Relaxed structures from a DFT study of a 5-layer stack of BN in Ab Bc Ca Ac Ba stacking; sites lettered from the bottom, anions in capitals

They can include metastable forms, forms that only their symmetry keeps from distorting, and reference structures, such as a clean host or a free molecule. Many lattices were held, and may come from another functional.

A free-standing sheet (5 B and 5 N atoms), relaxed in r2SCAN+rVV10:
10
Lattice="2.1632 -1.2489 0 2.1632 1.2489 0 0 0 27" pbc="T T F"
N 0 0 6.953
B 1.442 0 6.955
N 1.442 0 10.23
B 2.884 0 10.231
B 0 0 13.496
N 2.884 0 13.495
N 0 0 16.772
B 2.884 0 16.771
B 0 0 20.048
N 1.442 0 20.05

A free-standing sheet (5 B and 5 N atoms), relaxed in rev-vdW-DF2:
10
Lattice="2.1726 -1.2544 0 2.1726 1.2544 0 0 0 27" pbc="T T F"
N 0 0 6.958
B 1.448 0 6.959
N 1.448 0 10.23
B 2.897 0 10.231
B 0 0 13.494
N 2.897 0 13.493
N 0 0 16.773
B 2.897 0 16.772
B 0 0 20.045
N 1.448 0 20.046

A free-standing sheet (5 B and 5 N atoms), relaxed in optB86b-vdW:
10
Lattice="2.1739 -1.2551 0 2.1739 1.2551 0 0 0 27" pbc="T T F"
N 0 0 6.983
B 1.449 0 6.984
N 1.449 0 10.242
B 2.899 0 10.243
B 0 0 13.494
N 2.899 0 13.493
N 0 0 16.761
B 2.899 0 16.76
B 0 0 20.02
N 1.449 0 20.021

A free-standing sheet (5 B and 5 N atoms), relaxed in LDA:
10
Lattice="2.156 -1.2447 0 2.156 1.2447 0 0 0 27" pbc="T T F"
N 0 0 7.026
B 1.437 0 7.029
N 1.437 0 10.255
B 2.875 0 10.256
B 0 0 13.49
N 2.875 0 13.489
N 0 0 16.75
B 2.875 0 16.749
B 0 0 19.977
N 1.437 0 19.979
